Relaxed structures: Zn0.5625Cd0.4375Se/Hg0.1875Zn0.5Cd0.3125Se on Zn0.625Cd0.375Se(001)

Each layer is strained to the substrate's lattice, and an alloy is one quasirandom cell.

Bulk Hg0.1875Zn0.5Cd0.3125Se, strained in its (001) plane (5 Cd, 3 Hg, 16 Se and 8 Zn atoms), relaxed in r2SCAN+rVV10:
32
Lattice="8.235 0 0 0 8.235 0 0 0 11.9314" pbc="T T T"
Zn 4.153 0.035 0.811
Hg 8.184 0.052 0.806
Zn 4.153 4.085 0.815
Zn 8.198 4.087 0.82
Se 2.06 3.996 2.112
Se 2.183 0.107 2.244
Se 6.174 4.117 2.236
Se 6.039 8.232 2.367
Zn 2.101 2.096 3.65
Zn 6.14 2.096 3.652
Cd 2.116 6.126 3.664
Zn 6.143 6.135 3.663
Se 0.002 2.066 4.924
Se 4.121 2.18 5.073
Se 8.128 6.177 5.06
Se 4.249 6.068 5.212
Cd 4.162 0.053 6.628
Zn 4.151 4.078 6.624
Hg 8.176 0.058 6.651
Hg 8.175 4.069 6.676
Se 2.189 4.11 8.071
Se 2.071 -0.001 8.214
Se 6.022 3.987 8.213
Se 6.152 0.112 8.358
Cd 2.114 2.102 9.776
Zn 6.136 2.093 9.774
Cd 2.114 6.124 9.76
Cd 6.129 6.123 9.754
Se 8.127 2.208 11.185
Se 4.242 2.061 11.335
Se 0.003 6.048 11.314
Se 4.121 6.176 11.459

A superlattice of the two layers (17 Cd, 4 Hg, 48 Se and 27 Zn atoms), relaxed in r2SCAN:
96
Lattice="8.235 0 0 0 8.235 0 0 0 35.5368" pbc="T T T"
Zn 0.007 0.036 0.56
Zn 4.107 0.044 0.552
Zn 0.006 4.08 0.628
Cd 4.1 4.079 0.679
Se 6.171 0.039 1.896
Se 2.059 0.095 1.954
Se 6.295 4.112 2.108
Se 1.932 4.011 2.166
Zn 2.031 1.976 3.554
Cd 2.042 6.245 3.582
Cd 6.191 6.271 3.599
Cd 6.183 1.995 3.653
Se 0.134 1.926 5.108
Se 3.969 1.941 5.082
Se 0.005 6.282 5.243
Se 4.111 6.282 5.217
Cd 4.063 4.069 6.648
Zn 0.036 0.03 6.653
Zn 4.072 0.034 6.65
Cd 0.051 4.062 6.651
Se 6.183 0.122 7.965
Se 2.041 0.002 8.096
Se 6.175 4 8.21
Se 2.057 4.119 8.348
Zn 2.032 1.984 9.581
Zn 6.204 1.981 9.575
Zn 2.033 6.255 9.585
Cd 6.217 6.255 9.574
Se 4.117 1.903 10.889
Se 0.004 2.02 11
Se 4.007 6.317 11.01
Se 0.126 6.199 11.123
Zn 0.051 4.074 12.412
Cd 4.07 4.071 12.363
Zn 0.042 0.032 12.472
Zn 4.079 0.035 12.468
Se 6.272 4.127 13.784
Se 6.174 8.229 13.763
Se 2.065 0.121 13.916
Se 1.974 3.991 13.947
Cd 6.172 2.057 15.393
Cd 2.069 6.179 15.418
Cd 6.17 6.181 15.42
Zn 2.074 2.052 15.457
Se 0.089 2.154 16.898
Se 4.044 2.053 16.954
Se 8.234 6.076 17.03
Se 4.121 6.181 17.081
Zn 4.115 0.035 18.391
Zn 4.125 4.082 18.385
Zn 8.228 4.075 18.421
Hg 8.208 0.047 18.5
Se 2.071 4.019 19.755
Se 6.164 4.092 19.803
Se 2.21 0.095 19.912
Se 6.008 0.002 19.962
Zn 2.115 2.106 21.28
Zn 6.138 2.095 21.267
Cd 2.116 6.121 21.335
Zn 6.135 6.12 21.253
Se 0.001 2.074 22.552
Se 4.132 2.182 22.711
Se 8.104 6.176 22.688
Se 4.268 6.067 22.848
Cd 4.162 0.053 24.271
Hg 8.169 0.065 24.285
Zn 4.154 4.081 24.262
Hg 8.169 4.075 24.323
Se 2.193 4.113 25.716
Se 6.015 3.992 25.864
Se 2.069 8.233 25.862
Se 6.149 0.114 26.013
Cd 2.132 2.103 27.431
Zn 6.125 2.1 27.43
Cd 2.133 6.124 27.422
Cd 6.12 6.125 27.419
Se 8.126 2.234 28.824
Se 4.248 2.069 29.024
Se 0.006 6.024 28.959
Se 4.128 6.178 29.153
Hg 8.176 0.055 30.324
Zn 8.188 4.084 30.433
Zn 4.172 0.043 30.452
Zn 4.158 4.087 30.463
Se 2.043 3.99 31.743
Se 2.142 0.13 31.806
Se 6.188 4.125 31.9
Se 6.103 8.231 31.973
Cd 2.042 6.162 33.229
Zn 2.04 2.076 33.273
Zn 6.193 2.079 33.294
Zn 6.197 6.161 33.333
Se 4.106 2.001 34.614
Se 0.008 2.078 34.69
Se 4.193 6.247 34.738
Se 8.168 6.157 34.811
